Relaxed structures from a DFT study of these cases:
- a single Rh adatom on α-cristobalite SiO2(101) with 4.9 single silanols per nm²
- a 2-atom Rh cluster on α-cristobalite SiO2(101) with 4.9 single silanols per nm²
- a 3-atom Rh cluster on α-cristobalite SiO2(101) with 4.9 single silanols per nm²
- a 4-atom Rh cluster on α-cristobalite SiO2(101) with 4.9 single silanols per nm²
- a 5-atom Rh cluster on α-cristobalite SiO2(101) with 4.9 single silanols per nm²
- a 6-atom Rh cluster on α-cristobalite SiO2(101) with 4.9 single silanols per nm²

They can include metastable forms and reference structures, such as a clean host or a free molecule. Learned potentials proposed many of the starting structures, and made any amorphous part.

A slab (H16O64Rh5Si32, net moment 5 μB), relaxed in r2SCAN+rVV10 with the first 40 atoms held:
117
Lattice="12.8567 0 0 -2.0524 12.6918 0 0 0 26.8" pbc="T T F"
H 7.08 2.814 2
H 3.353 5.987 2
H -0.375 9.16 2
H 8.755 12.333 2
H 1.73 0.184 2.474
H 10.859 3.357 2.474
H 7.132 6.53 2.474
H 3.405 9.703 2.474
O 5.86 1.102 3.332
O 2.133 4.275 3.332
O 11.262 7.448 3.332
O 7.535 10.621 3.332
Si 6.589 2.542 3.355
Si 2.862 5.715 3.355
Si -0.866 8.888 3.355
Si 8.264 12.061 3.355
Si 2.254 0.294 3.843
O 9.267 0.518 3.774
Si 11.383 3.467 3.843
O 5.539 3.691 3.774
Si 7.656 6.64 3.843
O 1.812 6.864 3.774
Si 3.929 9.813 3.843
O 10.941 10.037 3.774
O 0 2.816 3.898
O 9.129 5.989 3.898
O 5.402 9.162 3.898
O 1.675 12.335 3.898
Si 5.232 0.017 4.345
O 2.383 1.84 4.29
Si 1.505 3.19 4.345
O 11.512 5.013 4.29
Si 10.634 6.363 4.345
O 7.785 8.186 4.29
Si 6.907 9.536 4.345
O 4.058 11.359 4.29
O 7.806 2.578 4.414
O 4.078 5.75 4.414
O 0.351 8.923 4.414
O 9.48 12.096 4.414
Si 5.368 4.889 4.846
Si 1.651 8.066 4.845
Si 10.78 11.233 4.842
Si 9.107 1.718 4.857
O 10.408 2.677 4.861
O 6.678 5.838 4.866
O 2.953 9.022 4.864
O -0.778 12.194 4.864
O 5.276 0.661 5.823
O 1.516 3.862 5.816
O 10.705 7.014 5.828
O 6.903 10.152 5.841
O 5.088 4.289 6.317
O 1.46 7.477 6.334
O 10.597 10.584 6.309
O 8.967 1.143 6.364
O 9.199 5.37 7.146
Si 4.658 0.402 7.286
O 0.169 2.191 7.278
Si 0.925 3.617 7.292
Si 10.024 6.753 7.264
Si 6.321 9.924 7.331
O 1.831 11.675 7.259
O 5.537 8.511 7.368
O 3.624 1.59 7.647
O 9.045 7.974 7.645
O -0.101 4.787 7.715
O 5.332 11.146 7.718
O 7.144 3.782 7.842
Si 5.681 4.463 7.81
Si 2.007 7.682 7.842
Si -1.692 10.822 7.803
Si 9.504 1.423 7.874
O 3.451 6.999 8.035
O -0.225 10.187 8.008
O 10.968 0.777 8.095
O 9.593 3.011 8.149
O -1.549 12.401 8.066
Si 8.621 4.296 8.213
O 5.848 6.022 8.18
O 2.183 9.243 8.211
Si 12.533 1.062 8.321
Si 1.303 10.589 8.34
O 5.835 0.43 8.393
O 2.125 3.639 8.371
Si 4.985 7.374 8.39
O 7.536 9.953 8.397
O 11.133 6.662 8.451
O 8.447 0.652 8.849
Si 3.408 2.742 8.762
Si -0.32 5.952 8.814
O 0.925 6.978 8.821
Si 8.866 9.119 8.775
O 10.14 10.114 8.831
Si 5.122 12.314 8.816
O 4.71 3.691 8.851
O 8.461 5.106 9.633
O 0.036 1.529 9.848
O 1.431 11.212 9.836
O 5.053 7.886 9.921
H 9.225 5.597 9.977
H 0.973 1.63 10.095
O 2.976 2.078 10.188
O 8.667 8.377 10.206
O -0.464 5.385 10.35
H 5.915 7.991 10.334
H 2.255 11.044 10.305
O 4.926 11.683 10.293
H 3.526 1.382 10.56
H 0.358 5.364 10.851
Rh 9.017 1.381 11.01
H 8.999 8.806 10.998
H 5.385 12.154 11.018
Rh 8.621 3.725 11.418
Rh 11.383 1.725 11.457
Rh 10.986 4.056 11.777
Rh 9.729 2.389 13.163

A slab (H16O64Rh5Si32, net moment 5 μB), relaxed in r2SCAN+rVV10 with the first 40 atoms held:
117
Lattice="12.8567 0 0 -2.0524 12.6918 0 0 0 26.8" pbc="T T F"
H 7.08 2.814 2
H 3.353 5.987 2
H -0.375 9.16 2
H 8.755 12.333 2
H 1.73 0.184 2.474
H 10.859 3.357 2.474
H 7.132 6.53 2.474
H 3.405 9.703 2.474
O 5.86 1.102 3.332
O 2.133 4.275 3.332
O 11.262 7.448 3.332
O 7.535 10.621 3.332
Si 6.589 2.542 3.355
Si 2.862 5.715 3.355
Si -0.866 8.888 3.355
Si 8.264 12.061 3.355
Si 2.254 0.294 3.843
O 9.267 0.518 3.774
Si 11.383 3.467 3.843
O 5.539 3.691 3.774
Si 7.656 6.64 3.843
O 1.812 6.864 3.774
Si 3.929 9.813 3.843
O 10.941 10.037 3.774
O 0 2.816 3.898
O 9.129 5.989 3.898
O 5.402 9.162 3.898
O 1.675 12.335 3.898
Si 5.232 0.017 4.345
O 2.383 1.84 4.29
Si 1.505 3.19 4.345
O 11.512 5.013 4.29
Si 10.634 6.363 4.345
O 7.785 8.186 4.29
Si 6.907 9.536 4.345
O 4.058 11.359 4.29
O 7.806 2.578 4.414
O 4.078 5.75 4.414
O 0.351 8.923 4.414
O 9.48 12.096 4.414
Si 9.11 1.719 4.842
Si 10.779 11.24 4.845
O 10.402 2.684 4.862
Si 5.374 4.89 4.854
O 6.681 5.843 4.864
Si 1.651 8.067 4.857
O 2.955 9.02 4.863
O -0.774 12.191 4.862
O 5.291 0.661 5.813
O 1.543 3.856 5.811
O 10.633 6.974 5.84
O 6.877 10.181 5.833
O 8.973 1.089 6.322
O 10.569 10.659 6.335
O 5.166 4.312 6.35
O 1.463 7.526 6.369
O 0.102 2.196 7.215
Si 4.63 0.456 7.263
Si 0.891 3.61 7.261
Si 10.001 6.799 7.309
O 5.525 8.507 7.317
Si 6.275 9.938 7.311
O 1.778 11.738 7.272
O 9.175 5.408 7.383
O 3.653 1.705 7.539
O -0.123 4.825 7.595
O 9.029 8.039 7.637
O 5.232 11.1 7.744
Si 9.491 1.333 7.834
Si -1.729 10.885 7.836
Si 5.657 4.515 7.877
Si 1.958 7.726 7.902
O -0.272 10.225 8.003
O 10.961 0.751 8.126
O 9.561 2.917 8.129
O 7.127 3.865 8.064
O 3.425 7.089 8.109
O -1.556 12.452 8.177
O 5.808 6.074 8.255
O 2.087 9.288 8.306
O 5.815 0.467 8.362
Si 12.513 1.13 8.356
O 2.041 3.606 8.388
Si 8.663 4.228 8.356
O 11.185 6.807 8.409
Si 4.966 7.446 8.412
O 7.478 9.994 8.387
Si 1.242 10.664 8.368
O 8.455 0.559 8.793
Si 3.328 2.692 8.795
Si -0.354 5.934 8.752
Si 8.81 9.178 8.772
O 10.092 10.158 8.845
Si 5.083 12.338 8.78
O 4.578 3.796 8.868
O 0.914 6.931 8.854
O -0.069 1.764 9.826
O 8.867 4.689 9.935
O 5.109 8.045 9.911
O 1.434 11.291 9.854
H 1.201 12.222 9.989
H 0.861 1.737 10.115
O 2.988 1.831 10.094
H 9.794 4.809 10.2
O -0.731 5.203 10.161
O 8.487 8.523 10.224
H 5.996 8.143 10.275
O 4.923 11.834 10.344
H -0.261 4.394 10.386
H 7.467 2.064 10.535
H 4.188 11.231 10.511
H 9.21 8.187 10.755
Rh 5.232 4.073 11.123
Rh 7.581 3.481 11.377
Rh 4.457 1.874 11.553
Rh 6.698 1.048 11.68
Rh 6.04 2.962 13.194

A slab (H16O64Rh5Si32, net moment 3 μB), relaxed in PBEsol with the first 40 atoms held:
117
Lattice="12.8567 0 0 -2.0524 12.6918 0 0 0 26.8" pbc="T T F"
H 7.08 2.814 2
H 3.353 5.987 2
H -0.375 9.16 2
H 8.755 12.333 2
H 1.73 0.184 2.474
H 10.859 3.357 2.474
H 7.132 6.53 2.474
H 3.405 9.703 2.474
O 5.86 1.102 3.332
O 2.133 4.275 3.332
O 11.262 7.448 3.332
O 7.535 10.621 3.332
Si 6.589 2.542 3.355
Si 2.862 5.715 3.355
Si -0.866 8.888 3.355
Si 8.264 12.061 3.355
Si 2.254 0.294 3.843
O 9.267 0.518 3.774
Si 11.383 3.467 3.843
O 5.539 3.691 3.774
Si 7.656 6.64 3.843
O 1.812 6.864 3.774
Si 3.929 9.813 3.843
O 10.941 10.037 3.774
O 0 2.816 3.898
O 9.129 5.989 3.898
O 5.402 9.162 3.898
O 1.675 12.335 3.898
Si 5.232 0.017 4.345
O 2.383 1.84 4.29
Si 1.505 3.19 4.345
O 11.512 5.013 4.29
Si 10.634 6.363 4.345
O 7.785 8.186 4.29
Si 6.907 9.536 4.345
O 4.058 11.359 4.29
O 7.806 2.578 4.414
O 4.078 5.75 4.414
O 0.351 8.923 4.414
O 9.48 12.096 4.414
Si 5.38 4.897 4.838
Si 9.106 1.721 4.864
O 10.416 2.672 4.881
O 6.685 5.853 4.88
Si 1.655 8.063 4.876
O 2.959 9.024 4.879
Si 10.778 11.239 4.867
O -0.764 12.185 4.882
O 5.243 0.669 5.83
O 6.952 10.18 5.837
O 1.613 3.781 5.858
O 10.625 6.92 5.864
O 5.139 4.289 6.307
O 8.905 1.164 6.382
O 1.49 7.528 6.406
O 10.541 10.701 6.384
O 1.785 11.657 7.245
Si 4.608 0.404 7.29
O 0.155 2.127 7.263
Si 0.994 3.523 7.335
Si 10.006 6.719 7.348
O 5.496 8.539 7.276
Si 6.328 9.926 7.304
O 9.124 5.383 7.51
O -0.03 4.759 7.612
O 9.064 8.009 7.64
O 3.638 1.605 7.738
O 5.342 11.154 7.692
Si 5.712 4.536 7.793
Si 9.457 1.423 7.889
O 7.171 3.856 7.949
Si 11.062 10.884 7.914
Si 1.976 7.705 7.957
O 10.898 0.726 8.097
O -0.324 10.223 8.059
O 5.877 6.104 8.171
O 3.462 7.115 8.202
O 9.613 2.965 8.303
O 5.795 0.373 8.393
Si 12.434 1.136 8.42
O 11.246 6.769 8.404
Si 5.027 7.462 8.411
O 2.056 9.272 8.394
O 7.48 9.953 8.445
Si 1.198 10.644 8.376
O -1.636 12.433 8.361
O 2.08 3.519 8.544
Si 8.646 4.255 8.641
O 4.578 3.865 8.771
Si -0.31 5.868 8.756
Si 8.803 9.089 8.812
Si 5.089 12.299 8.794
O 8.4 0.661 8.913
O 0.955 6.874 8.915
O 10.059 10.107 8.93
Si 3.384 2.609 9.031
O 1.232 11.422 9.83
H 2.53 0.459 9.85
O -0.274 1.852 9.881
O 5.32 8.063 9.899
O 9.404 5.042 10.031
O 2.374 1.423 10.054
H 0.672 1.758 10.188
H -0.406 4.152 10.213
H 10.398 4.959 10.171
O -0.726 5.078 10.151
H 6.26 8.041 10.176
O 8.419 8.354 10.227
H 2.111 11.619 10.21
O 4.834 11.744 10.326
H 8.906 7.539 10.444
Rh 5.718 3.499 10.515
H 5.366 10.998 10.653
Rh 7.397 1.49 10.848
Rh 7.967 3.866 10.931
Rh 4.067 1.9 11.171
Rh 6.01 2.241 12.582

A slab (H16O64Rh5Si32, net moment 3 μB), relaxed in rev-vdW-DF2 with the first 40 atoms held:
117
Lattice="12.8567 0 0 -2.0524 12.6918 0 0 0 26.8" pbc="T T F"
H 7.08 2.814 2
H 3.353 5.987 2
H -0.375 9.16 2
H 8.755 12.333 2
H 1.73 0.184 2.474
H 10.859 3.357 2.474
H 7.132 6.53 2.474
H 3.405 9.703 2.474
O 5.86 1.102 3.332
O 2.133 4.275 3.332
O 11.262 7.448 3.332
O 7.535 10.621 3.332
Si 6.589 2.542 3.355
Si 2.862 5.715 3.355
Si -0.866 8.888 3.355
Si 8.264 12.061 3.355
Si 2.254 0.294 3.843
O 9.267 0.518 3.774
Si 11.383 3.467 3.843
O 5.539 3.691 3.774
Si 7.656 6.64 3.843
O 1.812 6.864 3.774
Si 3.929 9.813 3.843
O 10.941 10.037 3.774
O 0 2.816 3.898
O 9.129 5.989 3.898
O 5.402 9.162 3.898
O 1.675 12.335 3.898
Si 5.232 0.017 4.345
O 2.383 1.84 4.29
Si 1.505 3.19 4.345
O 11.512 5.013 4.29
Si 10.634 6.363 4.345
O 7.785 8.186 4.29
Si 6.907 9.536 4.345
O 4.058 11.359 4.29
O 7.806 2.578 4.414
O 4.078 5.75 4.414
O 0.351 8.923 4.414
O 9.48 12.096 4.414
Si 9.099 1.711 4.865
O 10.411 2.671 4.894
Si 5.381 4.892 4.854
O 6.689 5.852 4.889
Si 1.652 8.061 4.879
O 2.961 9.023 4.89
Si 10.778 11.236 4.868
O -0.762 12.187 4.893
O 6.97 10.197 5.823
O 5.247 0.656 5.853
O 1.584 3.804 5.854
O 10.625 6.972 5.855
O 8.834 1.09 6.346
O 5.182 4.279 6.333
O 1.458 7.502 6.397
O 10.546 10.651 6.367
O 0.125 2.111 7.222
O 5.488 8.503 7.203
Si 0.925 3.532 7.318
Si 10 6.733 7.33
Si 6.281 9.918 7.254
Si 4.661 0.461 7.355
O 9.223 5.301 7.389
O 1.867 11.694 7.386
O -0.13 4.751 7.601
O 5.224 11.108 7.578
O 8.967 7.935 7.685
O 3.694 1.671 7.791
O 10.906 0.614 7.94
Si 9.423 1.242 7.855
Si 5.658 4.542 7.86
Si 1.964 7.663 7.944
Si 11.088 10.846 7.891
O -0.284 10.203 8.031
O 7.112 3.824 8.082
O 3.455 7.051 8.143
O 5.911 6.117 8.195
O 9.536 2.813 8.252
O -1.613 12.403 8.316
Si 12.405 1.08 8.35
Si 8.658 4.163 8.408
O 11.197 6.778 8.431
Si 5.008 7.456 8.364
O 2.09 9.231 8.381
O 7.427 9.957 8.41
Si 1.233 10.61 8.428
O 5.897 0.491 8.456
O 1.983 3.537 8.546
O 4.448 3.989 8.784
Si -0.359 5.853 8.775
Si 8.753 9.101 8.805
Si 5.094 12.178 8.792
O 8.473 0.419 8.893
O 0.931 6.844 8.904
O 10.062 10.059 8.885
Si 3.311 2.672 9.072
O 12.423 1.775 9.83
O 5.237 8.142 9.841
H 2.44 0.445 9.858
O 1.219 11.288 9.929
O 2.206 1.395 9.983
O 8.892 4.697 9.98
H 0.491 1.696 10.188
H 9.843 4.761 10.229
O -0.784 5.093 10.174
H 6.143 8.065 10.204
O 4.698 11.431 10.192
H -0.434 4.189 10.292
O 8.355 8.465 10.265
H 4.983 10.506 10.32
H 2.081 11.407 10.37
Rh 6.091 1.716 10.638
H 8.98 7.863 10.697
Rh 5.127 4.111 10.875
Rh 3.694 2.104 11.277
Rh 7.494 3.645 11.402
Rh 5.68 2.744 12.823

A slab (H16O64Rh5Si32, net moment 3 μB), relaxed in PBEsol with the first 40 atoms held:
117
Lattice="12.8567 0 0 -2.0524 12.6918 0 0 0 26.8" pbc="T T F"
H 7.08 2.814 2
H 3.353 5.987 2
H -0.375 9.16 2
H 8.755 12.333 2
H 1.73 0.184 2.474
H 10.859 3.357 2.474
H 7.132 6.53 2.474
H 3.405 9.703 2.474
O 5.86 1.102 3.332
O 2.133 4.275 3.332
O 11.262 7.448 3.332
O 7.535 10.621 3.332
Si 6.589 2.542 3.355
Si 2.862 5.715 3.355
Si -0.866 8.888 3.355
Si 8.264 12.061 3.355
Si 2.254 0.294 3.843
O 9.267 0.518 3.774
Si 11.383 3.467 3.843
O 5.539 3.691 3.774
Si 7.656 6.64 3.843
O 1.812 6.864 3.774
Si 3.929 9.813 3.843
O 10.941 10.037 3.774
O 0 2.816 3.898
O 9.129 5.989 3.898
O 5.402 9.162 3.898
O 1.675 12.335 3.898
Si 5.232 0.017 4.345
O 2.383 1.84 4.29
Si 1.505 3.19 4.345
O 11.512 5.013 4.29
Si 10.634 6.363 4.345
O 7.785 8.186 4.29
Si 6.907 9.536 4.345
O 4.058 11.359 4.29
O 7.806 2.578 4.414
O 4.078 5.75 4.414
O 0.351 8.923 4.414
O 9.48 12.096 4.414
Si 9.101 1.715 4.868
O 10.412 2.67 4.881
Si 5.379 4.891 4.864
O 6.688 5.847 4.88
Si 1.655 8.064 4.861
O 2.958 9.024 4.882
Si 10.785 11.238 4.865
O -0.768 12.198 4.879
O 5.244 0.692 5.818
O 1.572 3.811 5.838
O 6.95 10.185 5.825
O 10.614 6.959 5.868
O 8.864 1.145 6.371
O 5.159 4.333 6.368
O 1.474 7.482 6.367
O 10.638 10.653 6.374
Si 4.617 0.463 7.29
O -0.023 2.259 7.264
Si 0.895 3.599 7.287
O 5.562 8.468 7.253
Si 6.313 9.908 7.282
O 1.822 11.707 7.283
O 9.247 5.292 7.4
Si 10.022 6.716 7.362
O -0.08 4.866 7.568
O 5.248 11.083 7.621
O 3.573 1.632 7.669
O 9.012 7.923 7.775
Si 9.38 1.296 7.909
Si 5.668 4.501 7.905
Si 2.012 7.699 7.887
Si -1.695 10.942 7.893
O 10.857 0.644 8.045
O 7.123 3.808 8.068
O 3.479 7.06 8.111
O -0.228 10.295 8.141
O 2.16 9.269 8.245
O -1.599 12.534 8.158
Si 12.365 1.138 8.341
O 5.865 6.062 8.315
O 5.823 0.485 8.373
O 9.515 2.848 8.351
Si 5.026 7.442 8.402
O 7.494 9.97 8.39
Si 1.327 10.642 8.397
O 2.003 3.548 8.462
Si 8.638 4.215 8.468
O 11.218 6.746 8.47
Si -0.272 5.926 8.772
Si 8.803 9.124 8.849
Si 5.018 12.224 8.756
O 8.385 0.468 8.898
Si 3.361 2.728 8.87
O 4.6 3.781 8.879
O 0.97 6.963 8.896
O 10.113 10.126 8.851
O 12.521 1.8 9.85
O 5.202 8.161 9.866
O 1.692 11.242 9.901
H -0.354 2.774 9.971
O 8.644 4.804 9.98
H 2.659 11.387 10.101
O 4.526 11.479 10.143
O -0.441 5.045 10.151
O 3.256 2.095 10.344
H 9.453 5.21 10.327
H 6.061 8.013 10.306
H 4.867 10.575 10.285
O 8.582 8.558 10.356
H 2.648 1.325 10.562
Rh 10.789 10.629 10.937
H -0.035 5.391 10.96
H 8.882 9.223 11.053
Rh 0.138 11.8 11.247
Rh 0.106 0.433 11.492
Rh 9.165 11.646 12.48
Rh -1.36 11.422 13.108

A slab (H16O64Rh5Si32, net moment 3 μB), relaxed in rev-vdW-DF2 with the first 40 atoms held:
117
Lattice="12.8567 0 0 -2.0524 12.6918 0 0 0 26.8" pbc="T T F"
H 7.08 2.814 2
H 3.353 5.987 2
H -0.375 9.16 2
H 8.755 12.333 2
H 1.73 0.184 2.474
H 10.859 3.357 2.474
H 7.132 6.53 2.474
H 3.405 9.703 2.474
O 5.86 1.102 3.332
O 2.133 4.275 3.332
O 11.262 7.448 3.332
O 7.535 10.621 3.332
Si 6.589 2.542 3.355
Si 2.862 5.715 3.355
Si -0.866 8.888 3.355
Si 8.264 12.061 3.355
Si 2.254 0.294 3.843
O 9.267 0.518 3.774
Si 11.383 3.467 3.843
O 5.539 3.691 3.774
Si 7.656 6.64 3.843
O 1.812 6.864 3.774
Si 3.929 9.813 3.843
O 10.941 10.037 3.774
O 0 2.816 3.898
O 9.129 5.989 3.898
O 5.402 9.162 3.898
O 1.675 12.335 3.898
Si 5.232 0.017 4.345
O 2.383 1.84 4.29
Si 1.505 3.19 4.345
O 11.512 5.013 4.29
Si 10.634 6.363 4.345
O 7.785 8.186 4.29
Si 6.907 9.536 4.345
O 4.058 11.359 4.29
O 7.806 2.578 4.414
O 4.078 5.75 4.414
O 0.351 8.923 4.414
O 9.48 12.096 4.414
Si 9.1 1.714 4.873
O 10.415 2.669 4.892
Si 5.377 4.887 4.87
O 6.689 5.847 4.891
Si 1.653 8.061 4.867
O 2.96 9.023 4.892
Si 10.783 11.234 4.87
O -0.767 12.197 4.891
O 5.245 0.694 5.823
O 1.563 3.828 5.838
O 6.947 10.193 5.827
O 10.629 6.98 5.859
O 8.851 1.13 6.371
O 5.151 4.302 6.365
O 1.456 7.465 6.369
O 10.623 10.631 6.375
Si 4.618 0.449 7.295
O 0.024 2.217 7.258
Si 0.9 3.593 7.294
Si 10.024 6.721 7.346
O 5.569 8.463 7.261
Si 6.311 9.912 7.288
O 1.834 11.681 7.28
O 9.282 5.274 7.371
O -0.112 4.828 7.608
O 5.238 11.081 7.64
O 3.556 1.606 7.681
O 8.98 7.909 7.741
Si 9.401 1.275 7.9
Si 5.698 4.466 7.894
Si 2.024 7.666 7.884
Si -1.691 10.89 7.895
O 10.878 0.605 7.999
O 7.16 3.771 8.027
O 3.492 7.007 8.068
O -0.22 10.241 8.13
O 2.192 9.239 8.249
O -1.58 12.48 8.194
Si 12.385 1.096 8.326
O 9.568 2.83 8.342
O 5.901 6.034 8.291
O 5.819 0.48 8.39
Si 8.672 4.193 8.44
Si 5.036 7.402 8.385
O 7.497 9.982 8.398
Si 1.336 10.605 8.388
O 2.023 3.563 8.462
O 11.22 6.775 8.457
Si -0.289 5.927 8.79
Si 8.79 9.096 8.838
Si 5.026 12.229 8.779
O 8.404 0.467 8.904
Si 3.372 2.724 8.873
O 4.64 3.746 8.884
O 0.982 6.934 8.902
O 10.12 10.076 8.865
O 12.524 1.746 9.844
O 5.187 8.095 9.868
O 1.648 11.22 9.901
H 12.416 2.709 9.985
O 8.651 4.793 9.952
H 2.601 11.361 10.132
O -0.494 5.08 10.188
O 4.562 11.504 10.186
H 9.458 5.172 10.334
O 8.553 8.462 10.322
O 3.261 2.092 10.354
H 6.006 7.88 10.35
H 4.937 10.624 10.374
H 2.648 1.339 10.573
H -0.107 5.44 11.004
Rh 10.759 10.544 11.02
H 8.763 9.092 11.066
Rh 0.096 11.728 11.35
Rh 0.049 0.378 11.567
Rh 9.066 11.583 12.521
Rh -1.448 11.364 13.223

A slab (H16O64Rh6Si32, net moment 10 μB), relaxed in r2SCAN+rVV10 with the first 40 atoms held:
118
Lattice="12.8567 0 0 -2.0524 12.6918 0 0 0 26.8" pbc="T T F"
H 7.08 2.814 2
H 3.353 5.987 2
H -0.375 9.16 2
H 8.755 12.333 2
H 1.73 0.184 2.474
H 10.859 3.357 2.474
H 7.132 6.53 2.474
H 3.405 9.703 2.474
O 5.86 1.102 3.332
O 2.133 4.275 3.332
O 11.262 7.448 3.332
O 7.535 10.621 3.332
Si 6.589 2.542 3.355
Si 2.862 5.715 3.355
Si -0.866 8.888 3.355
Si 8.264 12.061 3.355
Si 2.254 0.294 3.843
O 9.267 0.518 3.774
Si 11.383 3.467 3.843
O 5.539 3.691 3.774
Si 7.656 6.64 3.843
O 1.812 6.864 3.774
Si 3.929 9.813 3.843
O 10.941 10.037 3.774
O 0 2.816 3.898
O 9.129 5.989 3.898
O 5.402 9.162 3.898
O 1.675 12.335 3.898
Si 5.232 0.017 4.345
O 2.383 1.84 4.29
Si 1.505 3.19 4.345
O 11.512 5.013 4.29
Si 10.634 6.363 4.345
O 7.785 8.186 4.29
Si 6.907 9.536 4.345
O 4.058 11.359 4.29
O 7.806 2.578 4.414
O 4.078 5.75 4.414
O 0.351 8.923 4.414
O 9.48 12.096 4.414
Si 9.105 1.721 4.85
Si 5.371 4.892 4.846
O 10.41 2.671 4.869
O 6.681 5.839 4.869
Si 1.652 8.064 4.854
O 2.953 9.024 4.862
Si 10.777 11.236 4.854
O -0.774 12.19 4.866
O 5.238 0.665 5.822
O 1.521 3.836 5.822
O 10.7 7.008 5.82
O 6.959 10.182 5.823
O 5.132 4.312 6.341
O 1.495 7.479 6.349
O 10.563 10.656 6.345
O 8.907 1.159 6.359
O 9.366 5.274 7.234
O 5.58 8.481 7.246
Si 4.647 0.417 7.3
Si 0.966 3.591 7.316
Si 10.1 6.718 7.285
Si 6.358 9.896 7.287
O 1.833 11.69 7.329
O 0.269 2.131 7.354
O 9.036 7.882 7.638
O 3.661 1.623 7.706
O -0.084 4.751 7.706
O 5.342 11.095 7.668
Si 5.763 4.504 7.812
Si 9.496 1.334 7.854
O 7.232 3.852 7.876
Si 2.027 7.687 7.868
Si -1.732 10.807 7.859
O 10.972 0.724 7.982
O -0.253 10.175 7.962
O 3.504 7.061 8.066
O 5.889 6.051 8.23
O 2.16 9.253 8.236
O 5.895 0.455 8.334
O 9.565 2.873 8.336
O 2.209 3.686 8.348
Si 8.733 4.27 8.332
O -1.597 12.36 8.277
Si 12.501 1.057 8.397
O 11.267 6.758 8.396
Si 5.043 7.426 8.36
O 7.534 9.913 8.393
Si 1.253 10.584 8.372
Si 5.119 12.27 8.744
Si 3.445 2.773 8.826
Si -0.265 5.922 8.825
O 1.004 6.919 8.844
Si 8.835 9.021 8.772
O 10.119 10 8.838
O 8.507 0.503 8.865
O 4.817 3.698 8.889
O 8.836 5.049 9.75
O 5.246 8.068 9.84
O 12.524 1.65 9.903
O 1.253 11.165 9.881
H 6.138 8 10.206
O 8.475 8.321 10.196
O 4.706 11.597 10.191
O 3.076 2.197 10.283
O -0.395 5.328 10.318
H 0.517 1.727 10.352
H 8.851 7.446 10.353
H 2.079 11.216 10.369
H 8.477 4.53 10.523
H 11.783 4.671 10.494
H 5.21 10.85 10.534
Rh 6.076 3.111 10.77
H 3.805 1.964 10.902
Rh 8.309 1.937 10.98
Rh 6.157 0.667 11.55
Rh 7.657 3.731 12.639
Rh 5.49 2.473 13.134
Rh 7.74 1.35 13.373

A slab (H16O64Rh6Si32, net moment 8 μB), relaxed in r2SCAN+rVV10 with the first 40 atoms held:
118
Lattice="12.8567 0 0 -2.0524 12.6918 0 0 0 26.8" pbc="T T F"
H 7.08 2.814 2
H 3.353 5.987 2
H -0.375 9.16 2
H 8.755 12.333 2
H 1.73 0.184 2.474
H 10.859 3.357 2.474
H 7.132 6.53 2.474
H 3.405 9.703 2.474
O 5.86 1.102 3.332
O 2.133 4.275 3.332
O 11.262 7.448 3.332
O 7.535 10.621 3.332
Si 6.589 2.542 3.355
Si 2.862 5.715 3.355
Si -0.866 8.888 3.355
Si 8.264 12.061 3.355
Si 2.254 0.294 3.843
O 9.267 0.518 3.774
Si 11.383 3.467 3.843
O 5.539 3.691 3.774
Si 7.656 6.64 3.843
O 1.812 6.864 3.774
Si 3.929 9.813 3.843
O 10.941 10.037 3.774
O 0 2.816 3.898
O 9.129 5.989 3.898
O 5.402 9.162 3.898
O 1.675 12.335 3.898
Si 5.232 0.017 4.345
O 2.383 1.84 4.29
Si 1.505 3.19 4.345
O 11.512 5.013 4.29
Si 10.634 6.363 4.345
O 7.785 8.186 4.29
Si 6.907 9.536 4.345
O 4.058 11.359 4.29
O 7.806 2.578 4.414
O 4.078 5.75 4.414
O 0.351 8.923 4.414
O 9.48 12.096 4.414
Si 9.1 1.719 4.844
Si 5.375 4.895 4.845
O 10.409 2.665 4.868
O 6.682 5.842 4.864
Si 1.652 8.068 4.855
O 2.954 9.023 4.86
Si 10.776 11.237 4.856
O -0.775 12.19 4.864
O 5.259 0.651 5.828
O 1.527 3.785 5.849
O 10.68 6.974 5.836
O 6.976 10.185 5.816
O 8.856 1.134 6.332
O 5.139 4.341 6.34
O 1.486 7.52 6.364
O 10.562 10.683 6.359
O 5.561 8.469 7.188
O 1.756 11.649 7.216
Si 4.611 0.357 7.27
O 0.12 2.13 7.329
Si 0.914 3.543 7.322
O 9.326 5.277 7.309
Si 10.082 6.705 7.309
Si 6.333 9.889 7.256
O 9.035 7.891 7.643
O 5.305 11.086 7.598
O 3.611 1.564 7.653
O -0.082 4.754 7.686
Si 9.403 1.301 7.836
Si 5.724 4.518 7.837
O 7.184 3.85 7.91
Si 1.993 7.718 7.893
Si 11.067 10.835 7.891
O 10.859 0.632 7.967
O -0.311 10.218 8.044
O 3.477 7.113 8.09
O 9.526 2.842 8.289
O 5.852 6.071 8.266
Si 5.026 7.456 8.343
O 2.096 9.281 8.307
O -1.688 12.388 8.342
O 5.781 0.32 8.383
Si 12.364 1.064 8.376
O 2.101 3.526 8.425
Si 8.688 4.235 8.372
O 11.258 6.748 8.411
O 7.484 9.897 8.386
Si 1.212 10.63 8.362
O 8.381 0.5 8.838
Si 3.453 2.723 8.767
O 4.707 3.737 8.825
Si -0.276 5.902 8.824
O 0.974 6.926 8.848
Si 8.788 9.019 8.776
Si 5.047 12.179 8.76
O 10.054 10.022 8.854
O 12.43 1.801 9.826
O 8.78 4.942 9.825
O 5.247 8.196 9.785
O 1.286 11.371 9.809
O 4.776 11.327 10.137
H 6.128 8.095 10.175
O 8.415 8.318 10.194
H 4.982 10.378 10.16
O 3.438 2.079 10.274
O -0.41 5.258 10.293
H 2.113 11.368 10.305
H 3.088 1.19 10.4
H -0.674 4.337 10.364
H 8.816 7.463 10.387
H 12.015 1.375 10.581
H 8.422 4.39 10.567
Rh 7.969 1.826 10.752
Rh 5.517 2.408 11.257
Rh 6.484 0.077 11.835
Rh 7.405 3.377 12.592
Rh 8.368 1.132 13.176
Rh 5.919 1.65 13.622
